Relaxed crystal structures

BeSi5As2 (P-4m2), relaxed in r2SCAN:
{"group": "P-4m2", "cell": {"a": 3.82, "c": 10.727}, "sites": [["Be", "1a", 0, 0, 0], ["As", "2g", 0, 0.5, 0.1122], ["Si", "2f", 0.5, 0.5, 0.2464], ["Si", "2g", 0, 0.5, 0.6274], ["Si", "1d", 0, 0, 0.5]]}

GeSi8 (I41/amd), relaxed in r2SCAN:
{"group": "I4_1/amd", "origin": 1, "cell": {"a": 11.589, "c": 5.464}, "sites": [["Ge", "4a", 0, 0, 0], ["Si", "16h", 0, 0.1685, 0.2533], ["Si", "16g", 0.3329, 0.3329, 0]]}
